Relaxed point defects in TaAg3O4 (P4122)

Each is one defect in a periodic cell, named by the atoms that it adds and removes. Nearby atoms may have rearranged, and its site needn't be the most stable one. Unless it was free, the lattice is the bulk crystal's, which may come from another functional.

One O vacancy (Ag24O31Ta8), relaxed in r2SCAN:
63
Lattice="-7.2997 -7.2997 0 7.2997 -7.2997 0 0 7.2997 8.4512" pbc="T T T"
Ag -0.205 -8.635 0.127
Ag 0.193 -12.682 0.205
O 2.415 -11.153 0.199
O -2.383 -10.994 0.157
O -4.403 -6.843 0.285
Ta -3.549 -5.144 0.279
O -1.859 -4.06 0.404
Ag 3.225 -8.496 0.827
Ag -1.182 -0.513 0.954
Ag 1.564 -2.735 1.568
O 3.738 -5.192 1.831
Ag -1.714 -7.272 1.941
O -0.69 -9.786 2.048
Ag 1.157 -6.761 1.987
O -0.521 -2.217 2.047
O 6.486 -5.324 2.121
Ta 5.266 -3.834 2.114
Ag 1.447 -10.385 2.212
Ag -5.37 -7.227 2.168
O -3.094 -5.239 2.221
O -3.303 -2.427 2.337
O 3.695 -2.374 2.297
Ta -1.645 -3.717 2.441
O -0.32 -5.044 2.7
O 2.251 -7.975 3.787
Ag 0.437 1.902 3.803
Ag 3.078 -5.824 4.008
Ag 0.033 -8.416 4.123
O 4.939 -3.656 4.051
Ag -0.122 -0.92 4.094
O 2.121 -0.869 4.15
O -2.25 -8.1 4.225
Ta 3.625 -2.104 4.226
Ta -3.63 -1.871 4.242
Ag -3.893 -5.731 4.299
O -4.988 -3.432 4.342
O -2.075 -3.34 4.287
O -2.272 -0.538 4.436
O 2.255 -3.657 4.587
Ag 0.126 -5.49 4.712
Ag -1.497 2.465 5.803
O 0.741 2.26 5.9
Ag -1.929 -7.095 6.057
O -3.963 -2.078 6.192
Ta -5.369 -3.549 6.321
O 3.603 -2.286 6.267
O -3.759 -4.884 6.407
Ag 1.264 -0.084 6.389
Ta 2.177 -3.669 6.495
Ag -1.425 -3.347 6.491
Ag -1.621 -0.237 6.508
O 0.548 5.056 6.526
O 1.085 -5.332 6.627
Ag 1.033 -7.485 6.763
O -3.47 2.298 6.8
O 0.773 -2.513 6.857
Ag 5.71 -2.359 7.272
O 5.22 0.877 8.037
O 2.067 3.298 8.227
O 2.392 0.493 8.347
Ag -0.387 1.45 8.259
Ta 3.622 1.968 8.335
Ag -3.18 -1.45 8.412
